Crystal record: Sc2PSb (P63/mmc)

This crystal was derived from Sc2PBi (P63/mmc; itself a constructed crystal) by replacing Bi by Sb.

Method
r2SCAN: meta-GGA DFT (our DFT code), gave the structure
HSE06: hybrid DFT (our DFT code), relaxed for itself
PBEsol: plane-wave DFT (our DFT code), relaxed for itself

Computing times, on virtual CPUs of a shared AMD EPYC server
Method | k-points | One run
r2SCAN (our DFT code) | 11×11×3 | 36 s on 1 CPU
r2SCAN (VASP) | 11×11×3 | not given
PBEsol (our DFT code) | 11×11×3 | 17 s on 1 CPU
SCAN (VASP) | 11×11×3 | not given
TM (VASP) | 11×11×3 | not given
HSE06 (our DFT code) | 9×9×3 | 41 s on 6 CPUs
HISS+SOC (our DFT code) | 9×9×3 | 2.6 min on 16 CPUs
One run is the wall time to compute the 8-atom cell from scratch, at fixed geometry with those k-points, plus any analysis of its bands, orbitals and charges, which differs between methods.

The formation energy's elemental references include orthorhombic P. HSE06 tends to make a metal's bands too wide and its moments too large, so a GGA is often nearer to measurement. The density of states is a broadened average over interpolated bands, and can be 20% or more from the value at the Fermi level itself.

Properties
Property | Method and value
Formation energy (eV/atom) | r2SCAN gives −1.402, HSE06 gives −1.403, PBEsol gives −1.260
Volume per atom (Å³) | r2SCAN gives 22.01, HSE06 gives 21.85, PBEsol gives 21.08
Bulk modulus (GPa) | r2SCAN gives 85, HSE06 gives 86, PBEsol gives 84
Density of states at E_F (states/eV per atom) | r2SCAN gives 0.25, HSE06 gives 0.17, PBEsol gives 0.46
Shear modulus (GPa) | r2SCAN gives 52, HSE06 gives 53, PBEsol gives 37

It has no band gap in r2SCAN, and the states at the Fermi level are mainly Sc d. It has none in HSE06 or HISS+SOC either.

Stability
At 0 K, PBEsol finds no imaginary vibration at the zone centre.

Structure
The crystal is hexagonal (P63/mmc). Its primitive cell in JSON:
{"lattice_angstrom": [[3.9193, 0.0, 0.0], [-1.9596, 3.3942, 0.0], [0.0, 0.0, 13.2373]], "species": ["P", "P", "Sc", "Sc", "Sc", "Sc", "Sb", "Sb"], "fractional": [[0.0, 0.0, 0.0], [0.0, 0.0, 0.5], [0.3333, 0.6667, 0.6094], [0.6667, 0.3333, 0.3906], [0.6667, 0.3333, 0.1094], [0.3333, 0.6667, 0.8906], [0.3333, 0.6667, 0.25], [0.6667, 0.3333, 0.75]]}